Relaxed point defects in Na2NbTaTe4 (Pmmn)

Each is one defect in a periodic cell, named by the atoms that it adds and removes. Nearby atoms may have rearranged, and its site needn't be the most stable one. Unless it was free, the lattice is the bulk crystal's, which may come from another functional.

Te in place of one Nb atom (Na16Nb7Ta8Te33, charge -2, atomic moments summing to 0.7 μB), relaxed in r2SCAN+rVV10:
64
Lattice="-7.5803 0 6.5664 7.5803 0 6.5664 0 16.0325 0" pbc="T T T"
Ta 0.936 12.025 1.602
Na 0.88 0.155 1.699
Na 0.88 7.863 1.7
Te -0.933 10.256 2.723
Te 2.826 10.274 2.709
Te -0.934 13.793 2.725
Te 2.826 13.776 2.71
Te -2.796 2.355 3.773
Te -2.797 5.662 3.773
Te 0.906 2.262 3.993
Te 0.907 5.755 3.993
Na -4.792 8.095 4.637
Na -4.793 15.955 4.637
Na 2.799 0.002 4.857
Na 2.799 8.016 4.857
Nb -4.754 12.024 4.937
Nb -0.956 12.024 4.918
Nb 2.829 12.024 4.921
Na -1.01 0.087 4.992
Na -1.011 7.929 4.991
Ta -0.931 4.009 5.209
Ta -4.563 4.008 5.265
Ta 2.747 4.009 5.372
Te -6.645 10.224 6.028
Te 0.927 10.244 6.009
Te 4.739 10.244 5.993
Te -2.843 10.25 6.01
Te -6.645 13.826 6.027
Te -2.843 13.799 6.009
Te 0.926 13.805 6.009
Te 4.739 13.806 5.993
Te -4.464 1.654 6.892
Te -4.465 6.364 6.891
Te 6.496 2.183 7.101
Te 6.497 5.834 7.101
Te 2.791 1.93 7.167
Te 2.791 6.088 7.167
Te -0.913 2.185 7.28
Te -0.913 5.832 7.28
Te -5.842 4.009 7.786
Nb -3.016 4.009 7.824
Nb 4.424 4.009 7.95
Nb 1.166 4.009 8.007
Ta 4.779 12.025 8.15
Na 4.795 8.054 8.214
Ta -2.84 12.025 8.176
Ta 0.944 12.025 8.158
Na 4.795 15.995 8.214
Na 0.901 8.075 8.291
Na 0.901 15.975 8.29
Na -2.725 8.131 8.372
Na -2.724 15.919 8.371
Te -0.93 10.292 9.321
Te 2.862 10.306 9.258
Te 2.863 13.744 9.258
Te -0.93 13.758 9.322
Te -3.033 2.356 10.303
Te -3.033 5.661 10.304
Te 0.957 2.382 10.463
Te 0.958 5.635 10.463
Na -1.006 0.137 11.481
Na -1.006 7.88 11.481
Nb -0.935 12.024 11.522
Ta -1.16 4.009 11.59

Ta in place of one Nb atom (Na32Nb15Ta17Te64, charge +2), relaxed in r2SCAN+rVV10:
128
Lattice="-15.1606 0 0 -7.5803 0 13.1329 0 16.0325 0" pbc="T T T"
Te -12.329 2.249 0.548
Te -8.535 2.243 0.545
Te -4.731 2.243 0.545
Te -12.328 5.768 0.549
Te -8.534 5.773 0.545
Te -4.73 5.773 0.546
Te -0.935 2.247 0.55
Te -0.935 5.77 0.551
Na -14.21 -0.001 1.648
Na -10.426 0.006 1.645
Na -6.632 0.008 1.641
Na -2.837 0.006 1.645
Ta -14.209 4.009 1.631
Nb -10.424 4.009 1.642
Nb -6.63 4.008 1.63
Nb -2.834 4.008 1.641
Na -14.215 8.014 1.649
Na -10.427 8.01 1.645
Na -6.632 8.008 1.641
Na -2.838 8.01 1.645
Ta -14.214 12.024 1.63
Ta -10.425 12.025 1.633
Ta -6.635 12.025 1.63
Ta -2.845 12.025 1.632
Te -16.106 10.274 2.728
Te -12.318 10.274 2.729
Te -8.527 10.272 2.727
Te -4.738 10.272 2.727
Te -16.105 13.774 2.73
Te -12.318 13.774 2.731
Te -8.526 13.777 2.729
Te -4.737 13.777 2.729
Te -14.215 2.262 3.829
Te -10.421 2.253 3.845
Te -6.635 2.255 3.839
Te -2.849 2.253 3.845
Te -14.214 5.754 3.832
Te -10.421 5.763 3.847
Te -6.634 5.761 3.841
Te -2.848 5.763 3.846
Ta -16.111 4.008 4.932
Ta -12.312 4.007 4.932
Ta -8.525 4.008 4.935
Ta -4.737 4.008 4.935
Na -16.111 8.022 4.923
Na -12.319 8.022 4.922
Na -8.527 8.023 4.927
Na -4.741 8.025 4.927
Nb -16.114 12.024 4.94
Nb -12.32 12.024 4.94
Nb -8.532 12.024 4.938
Nb -4.742 12.024 4.938
Na -16.111 16.027 4.923
Na -12.319 16.027 4.922
Na -8.527 16.026 4.927
Na -4.741 16.024 4.927
Te -18.007 10.258 6.028
Te -14.214 10.258 6.024
Te -10.422 10.257 6.028
Te -6.633 10.26 6.027
Te -18.006 13.791 6.029
Te -14.213 13.791 6.025
Te -10.421 13.791 6.028
Te -6.633 13.788 6.028
Te -16.109 2.24 7.101
Te -12.318 2.239 7.102
Te -8.529 2.241 7.107
Te -4.738 2.241 7.107
Te -16.108 5.777 7.101
Te -12.318 5.777 7.101
Te -8.528 5.775 7.108
Te -4.738 5.775 7.108
Na -18.003 0.007 8.21
Na -14.212 0.005 8.207
Na -10.422 0.007 8.211
Na -6.632 0.004 8.207
Nb -17.998 4.008 8.193
Nb -14.21 4.008 8.186
Nb -10.422 4.008 8.191
Nb -6.629 4.008 8.192
Na -18.003 8.009 8.211
Na -14.212 8.011 8.207
Na -10.423 8.009 8.211
Na -6.632 8.012 8.207
Ta -18.006 12.025 8.201
Ta -14.215 12.025 8.197
Ta -10.425 12.025 8.2
Ta -6.635 12.024 8.202
Te -19.898 10.271 9.297
Te -16.107 10.272 9.295
Te -12.318 10.272 9.295
Te -8.528 10.271 9.297
Te -19.897 13.777 9.299
Te -16.106 13.776 9.297
Te -12.317 13.776 9.297
Te -8.526 13.778 9.298
Te -18.009 2.258 10.405
Te -14.215 2.26 10.4
Te -10.419 2.258 10.405
Te -6.637 2.254 10.398
Te -18.009 5.758 10.407
Te -14.214 5.756 10.402
Te -10.418 5.758 10.407
Te -6.636 5.762 10.4
Ta -19.906 4.008 11.499
Ta -16.108 4.008 11.503
Ta -12.312 4.008 11.504
Ta -8.519 4.008 11.505
Na -19.902 8.019 11.494
Na -16.109 8.021 11.49
Na -12.318 8.019 11.49
Na -8.527 8.021 11.495
Nb -19.901 12.024 11.507
Nb -16.112 12.024 11.507
Nb -12.321 12.024 11.507
Nb -8.534 12.024 11.507
Na -19.902 16.03 11.495
Na -16.109 16.028 11.491
Na -12.318 16.03 11.49
Na -8.527 16.028 11.496
Te -21.795 10.257 12.59
Te -18.004 10.256 12.594
Te -14.213 10.256 12.591
Te -10.424 10.256 12.594
Te -21.793 13.791 12.592
Te -18.003 13.792 12.594
Te -14.213 13.792 12.592
Te -10.423 13.793 12.595

Ta in place of one Nb atom (Na32Nb15Ta17Te64, charge +1, atomic moments summing to 0.9 μB), relaxed in r2SCAN+rVV10:
128
Lattice="-15.1606 0 0 -7.5803 0 13.1329 0 16.0325 0" pbc="T T T"
Te -12.331 2.245 0.549
Te -8.533 2.24 0.543
Te -4.733 2.24 0.543
Te -0.936 2.244 0.55
Te -12.331 5.771 0.55
Te -8.533 5.776 0.544
Te -4.733 5.776 0.543
Te -0.935 5.772 0.549
Na -10.426 0.006 1.643
Na -6.633 0.008 1.641
Na -2.839 0.006 1.643
Ta -14.211 4.008 1.629
Nb -10.424 4.008 1.637
Nb -6.63 4.008 1.628
Nb -2.836 4.008 1.635
Na -14.214 8.018 1.645
Na -10.426 8.009 1.644
Na -6.633 8.008 1.641
Na -2.839 8.01 1.644
Ta -14.215 12.024 1.631
Ta -10.424 12.024 1.632
Ta -6.635 12.024 1.63
Ta -2.846 12.024 1.632
Na -14.212 16.029 1.645
Te -16.108 10.272 2.729
Te -12.317 10.271 2.729
Te -8.527 10.269 2.728
Te -4.738 10.269 2.728
Te -16.107 13.777 2.73
Te -12.317 13.777 2.73
Te -8.526 13.779 2.729
Te -4.738 13.779 2.729
Te -14.216 2.26 3.826
Te -10.423 2.251 3.841
Te -6.634 2.254 3.839
Te -2.848 2.251 3.84
Te -14.216 5.756 3.827
Te -10.423 5.764 3.842
Te -6.634 5.762 3.84
Te -2.847 5.765 3.841
Ta -16.112 4.008 4.931
Ta -12.313 4.008 4.932
Ta -8.527 4.008 4.936
Ta -4.736 4.008 4.936
Na -16.11 8.021 4.922
Na -12.321 8.021 4.921
Na -8.528 8.022 4.925
Na -4.74 8.024 4.926
Nb -16.112 12.024 4.94
Nb -12.321 12.024 4.94
Nb -8.532 12.024 4.938
Nb -4.741 12.024 4.939
Na -16.11 16.028 4.922
Na -12.32 16.028 4.922
Na -8.528 16.027 4.926
Na -4.74 16.025 4.927
Te -18.005 10.255 6.027
Te -14.213 10.255 6.025
Te -10.423 10.254 6.027
Te -6.634 10.256 6.027
Te -18.004 13.793 6.027
Te -14.213 13.794 6.025
Te -10.422 13.794 6.027
Te -6.634 13.792 6.027
Te -16.108 2.239 7.103
Te -12.32 2.239 7.104
Te -8.528 2.239 7.108
Te -4.739 2.239 7.109
Te -16.108 5.777 7.102
Te -12.319 5.777 7.104
Te -8.528 5.777 7.108
Te -4.738 5.777 7.108
Na -18.002 0.007 8.21
Na -14.212 0.005 8.208
Na -10.423 0.008 8.21
Na -6.632 0.004 8.208
Nb -17.999 4.008 8.195
Nb -14.211 4.008 8.191
Nb -10.422 4.008 8.195
Nb -6.63 4.008 8.196
Na -18.002 8.008 8.21
Na -14.212 8.01 8.209
Na -10.423 8.008 8.211
Na -6.632 8.012 8.208
Ta -18.005 12.024 8.198
Ta -14.215 12.024 8.197
Ta -10.425 12.024 8.198
Ta -6.635 12.024 8.2
Te -19.897 10.269 9.295
Te -16.107 10.27 9.295
Te -12.317 10.27 9.295
Te -8.527 10.269 9.295
Te -19.896 13.779 9.296
Te -16.107 13.778 9.295
Te -12.316 13.778 9.295
Te -8.527 13.779 9.296
Te -18.009 2.255 10.408
Te -14.215 2.256 10.404
Te -10.42 2.255 10.408
Te -6.636 2.251 10.403
Te -18.009 5.761 10.409
Te -14.215 5.76 10.405
Te -10.419 5.761 10.409
Te -6.635 5.765 10.404
Ta -19.905 4.008 11.502
Ta -16.108 4.008 11.504
Ta -12.314 4.008 11.503
Ta -8.519 4.008 11.504
Na -19.901 8.019 11.495
Na -16.109 8.021 11.491
Na -12.319 8.02 11.491
Na -8.527 8.021 11.496
Nb -19.9 12.024 11.505
Nb -16.112 12.024 11.506
Nb -12.32 12.024 11.506
Nb -8.532 12.024 11.506
Na -19.901 16.03 11.494
Na -16.11 16.027 11.491
Na -12.319 16.029 11.491
Na -8.527 16.027 11.496
Te -21.793 10.256 12.591
Te -18.004 10.254 12.593
Te -14.213 10.255 12.591
Te -10.423 10.255 12.593
Te -21.792 13.792 12.592
Te -18.004 13.794 12.594
Te -14.213 13.794 12.592
Te -10.423 13.794 12.594

One Na vacancy (Na31Nb16Ta16Te64, charge -1), relaxed in r2SCAN+rVV10:
127
Lattice="-15.1606 0 0 -7.5803 0 13.1329 0 16.0325 0" pbc="T T T"
Te -8.538 2.227 0.545
Te -4.729 2.229 0.544
Te -12.316 5.798 0.538
Te -8.525 5.775 0.536
Te -4.744 5.775 0.535
Te -0.952 5.798 0.539
Te -12.35 2.24 0.559
Te -0.916 2.241 0.562
Na -10.508 0.008 1.642
Na -6.633 0.007 1.642
Na -2.763 0.011 1.644
Nb -14.21 4.03 1.627
Nb -10.428 4.012 1.617
Nb -6.631 4.002 1.627
Nb -2.835 4.013 1.616
Na -14.214 8.011 1.642
Na -10.412 8.012 1.644
Na -6.633 8.01 1.642
Na -2.855 8.01 1.643
Ta -14.217 12.007 1.63
Ta -10.434 12.023 1.643
Ta -6.635 12.032 1.633
Ta -2.839 12.024 1.641
Te -16.112 10.252 2.729
Te -12.317 10.252 2.731
Te -8.524 10.274 2.734
Te -4.74 10.274 2.734
Te -16.082 13.777 2.712
Te -12.347 13.777 2.711
Te -8.536 13.791 2.727
Te -4.729 13.79 2.728
Te -6.635 2.25 3.841
Te -14.216 2.254 3.801
Te -10.434 2.259 3.833
Te -2.836 2.26 3.832
Te -14.214 5.782 3.841
Te -10.429 5.764 3.838
Te -6.635 5.762 3.837
Te -2.843 5.763 3.838
Na -16.073 16.025 4.848
Na -8.539 0.002 4.92
Na -4.73 0.001 4.92
Ta -16.092 4.01 4.935
Ta -12.333 4.009 4.935
Ta -8.529 4.008 4.935
Ta -4.736 4.007 4.936
Na -16.115 8.021 4.933
Na -12.314 8.023 4.937
Na -8.528 8.022 4.926
Na -4.74 8.023 4.927
Nb -16.117 12.02 4.927
Nb -12.316 12.02 4.929
Nb -8.529 12.034 4.941
Nb -4.744 12.034 4.941
Na -12.36 16.025 4.852
Te -18.01 10.259 6.025
Te -14.214 10.253 6.023
Te -10.417 10.259 6.027
Te -6.634 10.261 6.027
Te -17.997 13.806 6.017
Te -14.215 13.789 6.013
Te -10.432 13.806 6.018
Te -6.634 13.812 6.028
Te -16.107 2.228 7.098
Te -12.321 2.227 7.098
Te -8.528 2.235 7.107
Te -4.741 2.235 7.108
Te -16.107 5.773 7.113
Te -12.32 5.772 7.113
Te -8.532 5.776 7.109
Te -4.737 5.776 7.109
Na -18.004 0.007 8.207
Na -14.213 -0.001 8.196
Na -10.424 0.007 8.209
Na -6.633 0.013 8.223
Nb -18.002 4.002 8.195
Nb -14.211 3.999 8.197
Nb -10.422 4.001 8.196
Nb -6.632 4.008 8.196
Na -18.004 8.009 8.207
Na -14.212 8.01 8.21
Na -10.425 8.009 8.208
Na -6.632 8.011 8.208
Ta -18.006 12.032 8.194
Ta -14.215 12.025 8.193
Ta -10.425 12.033 8.195
Ta -6.637 12.034 8.196
Te -19.899 10.274 9.287
Te -16.109 10.271 9.291
Te -12.315 10.272 9.293
Te -8.527 10.273 9.287
Te -19.9 13.789 9.3
Te -16.106 13.784 9.293
Te -12.319 13.783 9.294
Te -8.528 13.792 9.303
Te -18.013 2.242 10.411
Te -14.216 2.238 10.407
Te -10.417 2.243 10.412
Te -6.635 2.259 10.416
Te -18.001 5.759 10.404
Te -14.216 5.756 10.406
Te -10.43 5.759 10.404
Te -6.635 5.763 10.409
Ta -19.892 4.01 11.516
Ta -16.108 3.999 11.502
Ta -12.317 3.999 11.501
Ta -8.532 4.01 11.518
Na -19.895 8.024 11.479
Na -16.108 8.023 11.489
Na -12.321 8.021 11.489
Na -8.536 8.023 11.479
Nb -19.915 12.021 11.504
Nb -16.113 12.025 11.503
Nb -12.319 12.026 11.505
Nb -8.519 12.02 11.503
Na -16.119 16.02 11.497
Na -12.31 16.022 11.496
Na -19.941 16.026 11.562
Na -8.492 16.027 11.564
Te -21.795 10.237 12.589
Te -18.006 10.254 12.594
Te -14.213 10.257 12.595
Te -10.422 10.254 12.595
Te -21.796 13.791 12.626
Te -18.013 13.788 12.596
Te -14.214 13.798 12.59
Te -10.414 13.789 12.596
